Relaxed structures: Cmcm FeAl6(001) on F-43m ZnS(110)

5 cells of FeAl6(001) on 6 of ZnS(110), with [100] along [1-10]; the film is strained by +3.1% and +0.9% in the plane and −1.1% along its normal. The learned potential PET-MAD placed the film on the substrate, for up to three pairs of terminations. DFT then relaxed up to 6 Å on each side of the interface, with the rest of the substrate held and the rest of the film rigid, and the same atoms of each slab alone.

The interface (90 Al, 15 Fe, 60 S and 60 Zn atoms), relaxed in r2SCAN+rVV10:
225
Lattice="-7.595 0 0 -3.7975 -16.1114 0 0 0 44.8" pbc="T T F"
S -7.597 -11.991 7.163
S -3.799 -11.991 7.163
S -7.597 -6.62 7.163
S -3.799 -6.62 7.163
S -7.597 -1.25 7.163
S -3.799 -1.25 7.163
Zn -9.497 -13.044 7.729
Zn -5.699 -13.044 7.729
Zn -5.699 -7.673 7.729
Zn -1.902 -7.673 7.729
Zn -5.699 -2.303 7.729
Zn -1.902 -2.303 7.729
Zn -7.593 -10.745 9.104
Zn -3.796 -10.745 9.104
Zn -7.593 -5.375 9.104
Zn -3.796 -5.375 9.104
Zn -7.593 -0.004 9.104
Zn -3.796 -0.004 9.104
S -9.493 -14.768 9.205
S -5.695 -14.768 9.205
S -9.493 -9.398 9.205
S -5.695 -9.398 9.205
S -5.695 -4.027 9.205
S -1.898 -4.027 9.205
Zn -9.493 -13.416 11.111
Zn -5.695 -13.416 11.111
S -7.594 -12.064 11.062
S -3.796 -12.064 11.062
Zn -5.695 -8.045 11.111
Zn -1.898 -8.045 11.111
S -7.594 -6.694 11.062
S -3.796 -6.694 11.062
Zn -5.695 -2.675 11.111
Zn -1.898 -2.675 11.111
S -7.594 -1.323 11.062
S -3.796 -1.323 11.062
S -9.494 -14.769 12.982
S -5.696 -14.769 12.982
Zn -7.595 -10.741 12.982
Zn -3.798 -10.741 12.982
S -9.494 -9.398 12.982
S -5.696 -9.398 12.982
Zn -7.595 -5.37 12.982
Zn -3.798 -5.37 12.982
S -5.696 -4.028 12.982
S -1.899 -4.028 12.982
Zn -3.798 0 12.982
Zn 0 0 12.982
Zn -9.494 -13.426 14.881
Zn -5.696 -13.426 14.881
S -7.595 -12.084 14.881
S -3.797 -12.084 14.881
Zn -5.696 -8.056 14.881
Zn -1.899 -8.056 14.881
S -7.595 -6.713 14.881
S -3.797 -6.713 14.881
Zn -5.696 -2.685 14.881
Zn -1.899 -2.685 14.881
S -7.595 -1.343 14.881
S -3.798 -1.343 14.881
S -9.494 -14.769 16.779
S -5.696 -14.769 16.779
Zn -7.595 -10.741 16.779
Zn -3.798 -10.741 16.779
S -9.494 -9.398 16.779
S -5.696 -9.398 16.779
Zn -7.595 -5.37 16.779
Zn -3.798 -5.37 16.779
S -5.696 -4.028 16.779
S -1.899 -4.028 16.779
Zn -3.798 0 16.779
Zn 0 0 16.779
Zn -9.494 -13.426 18.678
Zn -5.696 -13.426 18.678
S -7.595 -12.084 18.678
S -3.797 -12.084 18.678
Zn -5.696 -8.056 18.678
Zn -1.899 -8.056 18.678
S -7.595 -6.713 18.678
S -3.797 -6.713 18.678
Zn -5.696 -2.685 18.678
Zn -1.899 -2.685 18.678
S -7.595 -1.343 18.678
S -3.798 -1.343 18.678
S -5.699 -14.809 20.516
S -9.489 -9.41 20.546
S -1.894 -4.063 20.519
Zn -7.616 -16.096 20.568
S -9.502 -14.767 20.611
Zn -7.608 -10.754 20.598
Zn -3.801 -10.74 20.596
S -5.708 -9.409 20.564
Zn -7.58 -5.396 20.607
Zn -3.798 -5.375 20.594
S -5.697 -4.037 20.555
Zn -7.585 -0.016 20.581
Zn -5.772 -13.409 22.322
Zn -1.997 -2.668 22.337
S -3.833 -12.172 22.436
Zn -9.377 -8.008 22.373
Zn -5.665 -7.988 22.391
Zn -5.696 -2.651 22.412
S -7.653 -12.087 22.517
S -3.718 -6.74 22.503
S -7.662 -1.366 22.471
S -3.843 -1.289 22.488
Zn -9.526 -13.514 22.578
S -7.531 -6.644 22.58
S -9.426 -9.624 24.124
S -1.972 -4.142 24.134
S -6.095 -14.711 24.209
S -5.505 -9.475 24.198
S -5.399 -4.132 24.172
Zn -0.337 -0.004 24.36
Zn -7.465 -5.118 24.558
S -9.919 -14.618 24.67
Zn -3.694 -11.52 24.663
Zn -7.355 -11.236 24.695
Zn -3.703 -0.55 24.726
Zn -3.611 -5.936 24.825
Al -3.599 -8.648 25.111
Al -2.155 -2.869 25.993
Al -6.438 -13.413 26.149
Al -5.356 -3.067 26.197
Al -6.112 -0.427 26.187
Al -7.65 -6.885 26.357
Al -8.664 -9.332 26.463
Al -5.93 -9.077 26.637
Al -5.381 -16.004 26.721
Al -9.349 -12.343 26.9
Fe -3.685 -1.313 26.994
Fe -10.894 -14.27 27.106
Al -4.505 -11.969 27.06
Fe -7.193 -11.193 27.066
Fe -3.524 -7.533 27.06
Al -5.123 -5.759 27.236
Fe -7.387 -4.661 27.162
Al -2.19 -5.549 27.296
Al -8.145 -15.129 27.426
Al -7.58 -2.297 27.359
Al -3.424 -9.746 27.933
Al -3.561 -3.378 28.172
Al -11.011 -16.076 28.591
Al -7.226 -12.847 28.721
Al -7.312 -6.226 28.931
Al -4.803 -13.947 29.105
Al -8.64 -10.652 29.098
Al -5.906 -10.56 29.088
Al -5.976 -4 29.121
Al -2.186 -1.169 29.102
Al -9.757 -13.839 29.204
Al -4.838 -7.688 29.169
Al -2.162 -7.62 29.152
Al -1.103 -4.036 29.183
Al -4.857 -1.192 29.154
Al -3.514 -11.578 29.948
Al -3.534 -5.304 29.934
Al -7.291 -14.988 30.017
Al -7.312 -8.478 30.027
Al -7.325 -1.952 30.112
Al -4.857 -15.856 31.33
Al -9.724 -15.834 31.328
Fe -3.501 -13.712 31.331
Al -8.655 -12.634 31.33
Al -5.927 -12.611 31.328
Fe -7.299 -10.49 31.331
Al -9.724 -9.389 31.328
Al -4.857 -9.411 31.33
Fe -3.501 -7.268 31.331
Al -8.655 -6.189 31.33
Al -5.927 -6.167 31.328
Fe -7.299 -4.045 31.331
Al -4.857 -2.967 31.33
Al -2.129 -2.944 31.328
Fe -3.502 -0.823 31.331
Al -7.302 -14.916 32.638
Al -3.504 -11.694 32.638
Al -7.302 -8.471 32.638
Al -3.504 -5.249 32.638
Al -7.302 -2.027 32.638
Al -9.789 -13.995 33.459
Al -4.812 -13.991 33.454
Al -8.61 -10.769 33.454
Al -5.992 -10.773 33.459
Al -2.194 -7.551 33.459
Al -4.812 -7.546 33.454
Al -8.61 -4.324 33.454
Al -5.992 -4.329 33.459
Al -4.812 -1.102 33.454
Al -2.194 -1.106 33.459
Al -7.303 -13.07 34.398
Al -3.505 -9.847 34.398
Al -7.303 -6.625 34.398
Al -3.505 -3.403 34.398
Al -7.303 -0.18 34.398
Al -8.692 -15.33 35.605
Al -5.925 -15.328 35.566
Fe -3.508 -14.238 35.559
Al -9.723 -12.106 35.566
Al -4.894 -12.108 35.605
Fe -7.305 -11.016 35.559
Al -8.692 -8.886 35.605
Al -5.925 -8.884 35.566
Fe -3.508 -7.793 35.559
Al -4.894 -5.664 35.605
Al -2.128 -5.661 35.566
Fe -7.305 -4.571 35.559
Al -5.925 -2.439 35.566
Al -1.097 -2.441 35.605
Fe -3.508 -1.349 35.559
Al -7.304 -13.105 37.106
Al -3.506 -9.883 37.106
Al -7.304 -6.661 37.106
Al -3.506 -3.438 37.106
Al -7.304 -0.216 37.106
Al -4.843 -13.959 37.709
Al -9.805 -13.884 37.692
Al -8.641 -10.736 37.709
Al -6.007 -10.661 37.692
Al -4.843 -7.514 37.709
Al -2.21 -7.439 37.692
Al -1.046 -4.292 37.709
Al -6.007 -4.217 37.692
Al -4.843 -1.07 37.709
Al -2.21 -0.995 37.692

The strained slab of Cmcm FeAl6(001) alone (90 Al and 15 Fe atoms), relaxed in r2SCAN+rVV10:
105
Lattice="-7.595 0 0 -3.7975 -16.1114 0 0 0 25.6" pbc="T T F"
Al -2.422 -7.463 6.528
Al -7.591 -6.431 7.063
Al -7.266 -13.011 7.186
Al -3.556 -3.31 7.169
Al -7.302 -0.131 7.213
Al -5.811 -8.927 8.236
Al -5.006 -5.674 8.239
Al -8.681 -15.303 8.329
Al -5.923 -15.314 8.334
Al -5.942 -2.429 8.339
Al -1.122 -2.441 8.316
Al -9.651 -12.205 8.366
Al -4.9 -12.17 8.385
Al -8.55 -8.892 8.367
Fe -3.497 -14.264 8.535
Fe -7.263 -11.025 8.515
Fe -3.538 -7.681 8.507
Al -2.24 -5.495 8.481
Fe -7.316 -4.556 8.53
Fe -3.516 -1.337 8.544
Al -3.442 -9.927 9.198
Al -7.346 -6.587 9.702
Al -7.283 -12.954 9.847
Al -3.515 -3.317 9.812
Al -7.303 -0.092 9.841
Al -8.637 -10.716 10.523
Al -5.94 -10.695 10.519
Al -4.848 -7.619 10.529
Al -2.217 -7.642 10.536
Al -5.976 -4.353 10.54
Al -4.837 -1.073 10.549
Al -2.171 -1.095 10.546
Al -9.769 -13.961 10.561
Al -4.823 -13.955 10.563
Al -1.022 -4.304 10.572
Al -3.496 -11.628 11.316
Al -3.5 -5.337 11.312
Al -7.29 -14.95 11.354
Al -7.307 -8.483 11.362
Al -7.281 -2.078 11.353
Al -9.73 -15.85 12.684
Al -4.863 -15.873 12.686
Fe -3.508 -13.729 12.687
Al -8.661 -12.65 12.686
Al -5.933 -12.628 12.684
Fe -7.305 -10.507 12.687
Al -9.73 -9.405 12.684
Al -4.863 -9.428 12.686
Fe -3.508 -7.284 12.687
Al -8.661 -6.206 12.686
Al -5.933 -6.183 12.684
Fe -7.305 -4.062 12.687
Al -4.863 -2.983 12.686
Al -2.135 -2.961 12.684
Fe -3.508 -0.84 12.687
Al -7.308 -14.932 13.994
Al -3.51 -11.71 13.994
Al -7.308 -8.488 13.994
Al -3.51 -5.266 13.994
Al -7.308 -2.043 13.994
Al -9.795 -14.012 14.815
Al -4.819 -14.008 14.81
Al -8.616 -10.785 14.81
Al -5.998 -10.79 14.815
Al -4.819 -7.563 14.81
Al -2.2 -7.567 14.815
Al -8.616 -4.341 14.81
Al -5.998 -4.345 14.815
Al -4.819 -1.118 14.81
Al -2.2 -1.123 14.815
Al -7.309 -13.086 15.754
Al -3.511 -9.864 15.754
Al -7.309 -6.642 15.754
Al -3.511 -3.419 15.754
Al -7.309 -0.197 15.754
Al -5.932 -15.345 16.922
Fe -3.514 -14.255 16.915
Al -9.729 -12.123 16.922
Fe -7.311 -11.032 16.915
Al -5.932 -8.9 16.922
Fe -3.514 -7.81 16.915
Al -2.134 -5.678 16.922
Fe -7.311 -4.588 16.915
Al -5.932 -2.456 16.922
Fe -3.514 -1.365 16.915
Al -8.698 -15.347 16.961
Al -4.901 -12.125 16.961
Al -8.698 -8.902 16.961
Al -4.901 -5.68 16.961
Al -1.103 -2.458 16.961
Al -7.31 -13.122 18.462
Al -3.512 -9.899 18.462
Al -7.31 -6.677 18.462
Al -3.512 -3.455 18.462
Al -7.31 -0.233 18.462
Al -9.811 -13.9 19.048
Al -6.013 -10.678 19.048
Al -2.216 -7.456 19.048
Al -6.013 -4.233 19.048
Al -2.216 -1.011 19.048
Al -4.849 -13.975 19.065
Al -8.647 -10.753 19.065
Al -4.849 -7.531 19.065
Al -1.052 -4.309 19.065
Al -4.849 -1.086 19.065

The interface (90 Al, 15 Fe, 60 S and 60 Zn atoms), relaxed in r2SCAN+rVV10:
225
Lattice="-7.595 0 0 -3.7975 -16.1114 0 0 0 44.8" pbc="T T F"
S -7.597 -11.991 6.873
S -3.799 -11.991 6.873
S -7.597 -6.62 6.873
S -3.799 -6.62 6.873
S -7.597 -1.25 6.873
S -3.799 -1.25 6.873
Zn -9.497 -13.044 7.439
Zn -5.699 -13.044 7.439
Zn -5.699 -7.673 7.439
Zn -1.902 -7.673 7.439
Zn -5.699 -2.303 7.439
Zn -1.902 -2.303 7.439
Zn -7.593 -10.745 8.814
Zn -3.796 -10.745 8.814
Zn -7.593 -5.375 8.814
Zn -3.796 -5.375 8.814
Zn -7.593 -0.004 8.814
Zn -3.796 -0.004 8.814
S -9.493 -14.768 8.915
S -5.695 -14.768 8.915
S -9.493 -9.398 8.915
S -5.695 -9.398 8.915
S -5.695 -4.027 8.915
S -1.898 -4.027 8.915
Zn -9.493 -13.416 10.821
Zn -5.695 -13.416 10.821
S -7.594 -12.064 10.772
S -3.796 -12.064 10.772
Zn -5.695 -8.045 10.821
Zn -1.898 -8.045 10.821
S -7.594 -6.694 10.772
S -3.796 -6.694 10.772
Zn -5.695 -2.675 10.821
Zn -1.898 -2.675 10.821
S -7.594 -1.323 10.772
S -3.796 -1.323 10.772
S -9.494 -14.769 12.692
S -5.696 -14.769 12.692
Zn -7.595 -10.741 12.692
Zn -3.798 -10.741 12.692
S -9.494 -9.398 12.692
S -5.696 -9.398 12.692
Zn -7.595 -5.37 12.692
Zn -3.798 -5.37 12.692
S -5.696 -4.028 12.692
S -1.899 -4.028 12.692
Zn -3.798 0 12.692
Zn 0 0 12.692
Zn -9.494 -13.426 14.591
Zn -5.696 -13.426 14.591
S -7.595 -12.084 14.591
S -3.797 -12.084 14.591
Zn -5.696 -8.056 14.591
Zn -1.899 -8.056 14.591
S -7.595 -6.713 14.591
S -3.797 -6.713 14.591
Zn -5.696 -2.685 14.591
Zn -1.899 -2.685 14.591
S -7.595 -1.343 14.591
S -3.798 -1.343 14.591
S -9.494 -14.769 16.489
S -5.696 -14.769 16.489
Zn -7.595 -10.741 16.489
Zn -3.798 -10.741 16.489
S -9.494 -9.398 16.489
S -5.696 -9.398 16.489
Zn -7.595 -5.37 16.489
Zn -3.798 -5.37 16.489
S -5.696 -4.028 16.489
S -1.899 -4.028 16.489
Zn -3.798 0 16.489
Zn 0 0 16.489
Zn -9.494 -13.426 18.388
Zn -5.696 -13.426 18.388
S -7.595 -12.084 18.388
S -3.797 -12.084 18.388
Zn -5.696 -8.056 18.388
Zn -1.899 -8.056 18.388
S -7.595 -6.713 18.388
S -3.797 -6.713 18.388
Zn -5.696 -2.685 18.388
Zn -1.899 -2.685 18.388
S -7.595 -1.343 18.388
S -3.798 -1.343 18.388
S -9.507 -14.83 20.24
S -5.679 -14.83 20.241
Zn -3.796 -10.696 20.239
Zn -7.593 -10.717 20.266
S -9.486 -9.388 20.272
S -5.701 -9.387 20.273
Zn -7.594 -5.372 20.325
Zn -3.796 -5.363 20.307
S -5.7 -3.996 20.332
S -1.893 -3.995 20.333
Zn -7.593 -0.051 20.325
Zn -3.796 -0.01 20.272
S -7.59 -12.226 22.012
Zn -9.544 -13.432 22.057
Zn -5.636 -13.432 22.058
S -3.792 -12.087 22.058
Zn -9.499 -8.104 22.214
Zn -5.685 -8.098 22.213
S -7.594 -6.782 22.227
S -3.793 -6.75 22.189
Zn -5.702 -2.613 22.232
Zn -1.892 -2.609 22.23
S -3.797 -1.252 22.222
S -7.593 -1.247 22.354
S -9.44 -9.726 23.904
S -5.734 -9.722 23.898
S -5.721 -4.092 24.03
S -1.874 -4.077 24.038
Zn -7.586 -15.95 24.084
S -9.542 -14.487 24.138
S -5.636 -14.476 24.145
Zn -7.586 -11.221 24.058
Zn -3.788 -11.15 24.236
Zn -7.605 -5.557 24.178
Zn -3.79 -5.57 24.222
Zn -3.798 -16.051 24.326
Al -10.054 -12.832 25.887
Al -5.098 -12.82 25.893
Al -6.155 -3.118 26.117
Al -1.395 -3.105 26.12
Al -5.134 -0.51 26.15
Al -2.431 -0.507 26.148
Al -6.131 -9.468 26.152
Al -9.014 -9.445 26.153
Al -5.09 -6.7 26.214
Al -2.453 -6.714 26.207
Al -7.575 -11.95 26.597
Al -7.571 -5.733 26.812
Al -3.777 -15.522 26.928
Al -3.778 -8.899 27.052
Al -3.779 -2.575 27.075
Fe -3.776 -13.314 28.033
Al -8.983 -14.363 28.108
Al -6.171 -14.356 28.101
Al -9.969 -11.13 28.086
Al -5.176 -11.131 28.1
Fe -7.575 -9.948 28.144
Fe -7.577 -3.56 28.131
Al -5.179 -4.719 28.174
Al -2.377 -4.719 28.176
Fe -3.779 -0.307 28.269
Al -8.963 -7.852 28.36
Al -6.186 -7.853 28.351
Fe -3.775 -6.758 28.371
Al -6.2 -1.447 28.383
Al -1.355 -1.443 28.39
Al -7.573 -12.073 29.279
Al -7.571 -5.576 29.447
Al -3.78 -15.194 29.524
Al -3.774 -8.749 29.64
Al -3.774 -2.266 29.653
Al -10.035 -12.954 30.272
Al -5.123 -12.96 30.278
Al -8.892 -9.825 30.326
Al -6.261 -9.818 30.323
Al -6.257 -3.337 30.346
Al -6.242 -16.11 30.35
Al -5.109 -6.493 30.392
Al -2.448 -6.481 30.389
Al -1.303 -3.348 30.352
Al -5.117 -0.01 30.355
Al -7.581 -13.927 31.168
Al -3.784 -10.704 31.168
Al -7.581 -7.482 31.168
Al -3.784 -4.26 31.168
Al -7.581 -1.037 31.168
Fe -7.578 -15.944 32.479
Al -5.136 -14.866 32.477
Al -10.003 -14.843 32.475
Fe -3.78 -12.722 32.479
Al -8.934 -11.643 32.477
Al -6.206 -11.621 32.475
Fe -7.578 -9.5 32.479
Al -5.136 -8.421 32.477
Al -2.408 -8.399 32.475
Fe -3.78 -6.277 32.479
Al -6.206 -5.176 32.475
Al -1.339 -5.199 32.477
Fe -7.578 -3.055 32.479
Al -5.136 -1.977 32.477
Al -2.408 -1.954 32.475
Al -7.575 -13.956 33.8
Al -3.777 -10.734 33.8
Al -7.575 -7.511 33.8
Al -3.777 -4.289 33.8
Al -7.575 -1.067 33.8
Al -10.04 -12.966 34.609
Al -5.112 -12.972 34.605
Al -8.909 -9.75 34.605
Al -6.242 -9.743 34.609
Al -5.112 -6.527 34.605
Al -2.445 -6.521 34.609
Al -6.242 -3.299 34.609
Al -1.314 -3.305 34.605
Al -5.112 -0.083 34.605
Al -2.445 -0.077 34.609
Al -3.774 -15.204 35.346
Al -7.572 -11.981 35.346
Al -3.774 -8.759 35.346
Al -7.572 -5.537 35.346
Al -3.774 -2.314 35.346
Fe -3.777 -13.233 36.626
Fe -7.575 -10.011 36.626
Fe -3.777 -6.789 36.626
Fe -7.575 -3.567 36.626
Fe -3.777 -0.344 36.626
Al -8.96 -14.294 36.816
Al -6.198 -14.294 36.809
Al -9.996 -11.071 36.809
Al -5.163 -11.072 36.816
Al -8.96 -7.849 36.816
Al -6.198 -7.849 36.809
Al -5.163 -4.627 36.816
Al -2.401 -4.627 36.809
Al -6.198 -1.404 36.809
Al -1.365 -1.405 36.816
Al -3.786 -15.211 37.957
Al -7.583 -11.989 37.957
Al -3.786 -8.767 37.957
Al -7.583 -5.544 37.957
Al -3.786 -2.322 37.957

The strained slab of Cmcm FeAl6(001) alone (90 Al and 15 Fe atoms), relaxed in r2SCAN+rVV10:
105
Lattice="-7.595 0 0 -3.7975 -16.1114 0 0 0 25.6" pbc="T T F"
Al -9.871 -13.179 6.813
Al -6.074 -9.956 6.814
Al -2.277 -6.735 6.813
Al -6.074 -3.513 6.813
Al -2.276 -0.291 6.813
Al -8.69 -15.909 6.893
Al -4.893 -12.686 6.892
Al -8.691 -9.465 6.893
Al -4.894 -6.247 6.892
Al -1.095 -3.021 6.892
Al -3.708 -15.38 7.49
Al -7.505 -12.157 7.489
Al -3.708 -8.934 7.49
Al -7.506 -5.713 7.49
Al -3.708 -2.49 7.489
Al -6.064 -14.37 8.806
Al -9.862 -11.148 8.807
Al -6.065 -7.926 8.808
Al -2.267 -4.704 8.807
Al -6.064 -1.482 8.806
Fe -3.688 -13.253 9.016
Fe -7.485 -10.031 9.016
Fe -3.688 -6.809 9.017
Fe -7.485 -3.586 9.016
Fe -3.688 -0.364 9.016
Al -8.864 -14.329 9.081
Al -5.066 -11.106 9.081
Al -8.864 -7.885 9.081
Al -5.066 -4.663 9.08
Al -1.269 -1.44 9.081
Al -3.689 -15.305 10.185
Al -7.486 -12.083 10.185
Al -3.689 -8.861 10.185
Al -7.486 -5.638 10.185
Al -3.689 -2.416 10.185
Al -5.061 -13.084 11.112
Al -10.028 -12.92 11.103
Al -8.858 -9.861 11.112
Al -6.23 -9.698 11.103
Al -5.061 -6.638 11.112
Al -2.433 -6.476 11.103
Al -1.263 -3.416 11.112
Al -6.23 -3.253 11.103
Al -5.061 -0.194 11.112
Al -2.433 -0.031 11.103
Al -7.572 -13.925 11.947
Al -3.774 -10.703 11.947
Al -7.572 -7.481 11.947
Al -3.774 -4.258 11.947
Al -7.572 -1.036 11.947
Fe -7.569 -15.943 13.258
Al -5.127 -14.865 13.257
Al -9.994 -14.842 13.254
Fe -3.771 -12.721 13.258
Al -8.924 -11.642 13.257
Al -6.196 -11.62 13.254
Fe -7.569 -9.498 13.258
Al -5.127 -8.42 13.257
Al -2.399 -8.398 13.254
Fe -3.771 -6.276 13.258
Al -6.196 -5.175 13.254
Al -1.329 -5.198 13.257
Fe -7.569 -3.054 13.258
Al -5.127 -1.976 13.257
Al -2.399 -1.953 13.254
Al -7.566 -13.955 14.579
Al -3.768 -10.733 14.579
Al -7.566 -7.51 14.579
Al -3.768 -4.288 14.579
Al -7.566 -1.066 14.579
Al -10.03 -12.964 15.389
Al -5.103 -12.971 15.384
Al -8.9 -9.749 15.384
Al -6.233 -9.742 15.389
Al -5.103 -6.526 15.384
Al -2.435 -6.52 15.389
Al -6.233 -3.298 15.389
Al -1.305 -3.304 15.384
Al -5.103 -0.082 15.384
Al -2.435 -0.075 15.389
Al -3.765 -15.203 16.125
Al -7.562 -11.98 16.125
Al -3.765 -8.758 16.125
Al -7.562 -5.536 16.125
Al -3.765 -2.313 16.125
Fe -3.768 -13.232 17.405
Fe -7.565 -10.01 17.405
Fe -3.768 -6.788 17.405
Fe -7.565 -3.565 17.405
Fe -3.768 -0.343 17.405
Al -8.951 -14.293 17.595
Al -6.189 -14.292 17.588
Al -9.986 -11.07 17.588
Al -5.153 -11.07 17.595
Al -8.951 -7.848 17.595
Al -6.189 -7.848 17.588
Al -5.153 -4.626 17.595
Al -2.391 -4.625 17.588
Al -6.189 -1.403 17.588
Al -1.356 -1.403 17.595
Al -3.776 -15.21 18.736
Al -7.574 -11.988 18.736
Al -3.776 -8.765 18.736
Al -7.574 -5.543 18.736
Al -3.776 -2.321 18.736

The interface (90 Al, 15 Fe, 60 S and 60 Zn atoms), relaxed in r2SCAN+rVV10:
225
Lattice="-7.595 0 0 -3.7975 -16.1114 0 0 0 44.8" pbc="T T F"
S -7.597 -11.991 7.115
S -3.799 -11.991 7.115
S -7.597 -6.62 7.115
S -3.799 -6.62 7.115
S -7.597 -1.25 7.115
S -3.799 -1.25 7.115
Zn -9.497 -13.044 7.68
Zn -5.699 -13.044 7.68
Zn -5.699 -7.673 7.68
Zn -1.902 -7.673 7.68
Zn -5.699 -2.303 7.68
Zn -1.902 -2.303 7.68
Zn -7.593 -10.745 9.055
Zn -3.796 -10.745 9.055
Zn -7.593 -5.375 9.055
Zn -3.796 -5.375 9.055
Zn -7.593 -0.004 9.055
Zn -3.796 -0.004 9.055
S -9.493 -14.768 9.156
S -5.695 -14.768 9.156
S -9.493 -9.398 9.156
S -5.695 -9.398 9.156
S -5.695 -4.027 9.156
S -1.898 -4.027 9.156
S -7.594 -12.064 11.014
S -3.796 -12.064 11.014
S -7.594 -6.694 11.014
S -3.796 -6.694 11.014
S -7.594 -1.323 11.014
S -3.796 -1.323 11.014
Zn -9.493 -13.416 11.063
Zn -5.695 -13.416 11.063
Zn -5.695 -8.045 11.063
Zn -1.898 -8.045 11.063
Zn -5.695 -2.675 11.063
Zn -1.898 -2.675 11.063
S -9.494 -14.769 12.933
S -5.696 -14.769 12.933
Zn -7.595 -10.741 12.933
Zn -3.798 -10.741 12.933
S -9.494 -9.398 12.933
S -5.696 -9.398 12.933
Zn -7.595 -5.37 12.933
Zn -3.798 -5.37 12.933
S -5.696 -4.028 12.933
S -1.899 -4.028 12.933
Zn -3.798 0 12.933
Zn 0 0 12.933
Zn -9.494 -13.426 14.832
Zn -5.696 -13.426 14.832
S -7.595 -12.084 14.832
S -3.797 -12.084 14.832
Zn -5.696 -8.056 14.832
Zn -1.899 -8.056 14.832
S -7.595 -6.713 14.832
S -3.797 -6.713 14.832
Zn -5.696 -2.685 14.832
Zn -1.899 -2.685 14.832
S -7.595 -1.343 14.832
S -3.798 -1.343 14.832
S -9.494 -14.769 16.731
S -5.696 -14.769 16.731
Zn -7.595 -10.741 16.731
Zn -3.798 -10.741 16.731
S -9.494 -9.398 16.731
S -5.696 -9.398 16.731
Zn -7.595 -5.37 16.731
Zn -3.798 -5.37 16.731
S -5.696 -4.028 16.731
S -1.899 -4.028 16.731
Zn -3.798 0 16.731
Zn 0 0 16.731
Zn -9.494 -13.426 18.63
Zn -5.696 -13.426 18.63
S -7.595 -12.084 18.63
S -3.797 -12.084 18.63
Zn -5.696 -8.056 18.63
Zn -1.899 -8.056 18.63
S -7.595 -6.713 18.63
S -3.797 -6.713 18.63
Zn -5.696 -2.685 18.63
Zn -1.899 -2.685 18.63
S -7.595 -1.343 18.63
S -3.798 -1.343 18.63
Zn -7.569 -16.084 20.517
Zn -3.818 -16.083 20.516
S -9.491 -14.803 20.454
S -9.492 -9.476 20.477
S -5.694 -9.412 20.527
Zn -7.568 -5.371 20.536
Zn -3.819 -5.372 20.535
S -1.896 -4.069 20.46
S -5.693 -4.016 20.513
S -5.694 -14.708 20.642
Zn -7.568 -10.796 20.581
Zn -3.821 -10.797 20.581
Zn -9.488 -8.049 22.249
Zn -1.895 -2.588 22.193
Zn -9.489 -13.539 22.354
Zn -5.692 -8.018 22.416
S -7.611 -6.713 22.431
S -3.771 -6.716 22.428
Zn -5.688 -2.66 22.405
S -7.58 -1.305 22.409
S -3.801 -1.301 22.415
S -7.658 -12.144 22.508
S -3.727 -12.147 22.508
Zn -5.694 -13.372 22.634
S -5.685 -9.726 24
S -5.686 -4.334 24.072
S -1.893 -3.829 24.126
S -9.488 -15.013 24.166
S -9.481 -9.147 24.268
Zn -7.766 -5.475 24.448
Zn -3.611 -5.487 24.448
Zn -7.776 -10.818 24.474
Zn -3.594 -10.814 24.469
Zn -7.588 -0.369 24.624
Zn -3.778 -0.358 24.633
S -5.7 -14.548 24.915
Al -1.885 -1.982 25.469
Al -1.895 -7.347 25.784
Al -9.495 -13.626 25.985
Al -5.695 -10.116 26.261
Al -5.691 -3.863 26.293
Al -8.062 -11.54 26.9
Al -3.292 -11.511 26.9
Al -7.1 -1.706 26.913
Al -4.259 -1.733 26.917
Al -7.071 -14.456 26.977
Al -4.298 -14.512 26.986
Al -8.063 -5.204 27.044
Al -3.295 -5.177 27.044
Al -7.037 -8.022 27.126
Al -4.317 -8.035 27.133
Al -9.464 -15.614 27.737
Al -9.467 -9.055 27.821
Al -5.67 -12.261 27.89
Al -1.876 -2.684 27.898
Al -5.673 -5.924 27.984
Fe -9.469 -11.144 29.028
Fe -5.675 -14.436 29.059
Al -7.059 -10.054 29.108
Al -4.287 -10.059 29.119
Fe -1.876 -4.784 29.081
Al -7.058 -3.621 29.143
Fe -5.672 -1.496 29.12
Al -3.253 -0.434 29.12
Al -0.502 -0.438 29.13
Al -8.087 -13.237 29.203
Al -3.262 -13.239 29.182
Al -4.292 -3.624 29.153
Fe -5.667 -7.979 29.338
Al -8.079 -6.898 29.297
Al -3.261 -6.899 29.295
Al -9.466 -15.58 30.379
Al -9.461 -9.166 30.425
Al -5.665 -12.43 30.477
Al -1.867 -2.754 30.468
Al -5.665 -6.003 30.596
Al -6.992 -14.698 31.26
Al -4.342 -14.704 31.261
Al -8.141 -11.421 31.268
Al -3.196 -11.413 31.268
Al -6.998 -8.274 31.332
Al -4.335 -8.29 31.334
Al -8.143 -4.992 31.294
Al -3.192 -4.978 31.296
Al -6.993 -1.752 31.266
Al -4.344 -1.764 31.266
Al -9.469 -13.72 32.136
Al -5.671 -10.498 32.136
Al -1.874 -7.275 32.136
Al -5.671 -4.053 32.136
Al -1.874 -0.831 32.136
Al -10.845 -16.003 33.441
Al -8.095 -16.009 33.399
Fe -5.673 -14.923 33.4
Al -7.048 -12.781 33.441
Al -4.297 -12.787 33.399
Fe -9.471 -11.701 33.4
Al -8.095 -9.564 33.399
Al -3.25 -9.559 33.441
Fe -5.673 -8.479 33.4
Al -7.048 -6.337 33.441
Al -4.297 -6.342 33.399
Fe -1.876 -5.256 33.4
Al -8.095 -3.12 33.399
Al -3.25 -3.114 33.441
Fe -5.673 -2.034 33.4
Al -9.472 -13.708 34.814
Al -5.675 -10.486 34.814
Al -1.877 -7.263 34.814
Al -5.675 -4.041 34.814
Al -1.877 -0.819 34.814
Al -6.992 -14.626 35.523
Al -4.376 -14.599 35.52
Al -8.173 -11.377 35.52
Al -3.194 -11.404 35.523
Al -6.992 -8.182 35.523
Al -4.376 -8.155 35.52
Al -3.195 -4.96 35.523
Al -8.173 -4.932 35.52
Al -6.992 -1.737 35.523
Al -4.376 -1.71 35.52
Al -9.484 -15.53 36.701
Al -5.686 -12.307 36.701
Al -9.484 -9.085 36.701
Al -5.686 -5.863 36.701
Al -1.889 -2.641 36.701
Fe -5.679 -14.488 37.49
Fe -9.477 -11.266 37.49
Fe -5.679 -8.044 37.49
Fe -1.882 -4.822 37.49
Fe -5.679 -1.599 37.49
Al -8.005 -13.248 37.7
Al -3.372 -13.244 37.711
Al -7.17 -10.022 37.711
Al -4.208 -10.026 37.7
Al -8.005 -6.803 37.7
Al -3.372 -6.799 37.711
Al -7.17 -3.577 37.711
Al -4.208 -3.581 37.7
Al -3.372 -0.355 37.711
Al -0.41 -0.359 37.7
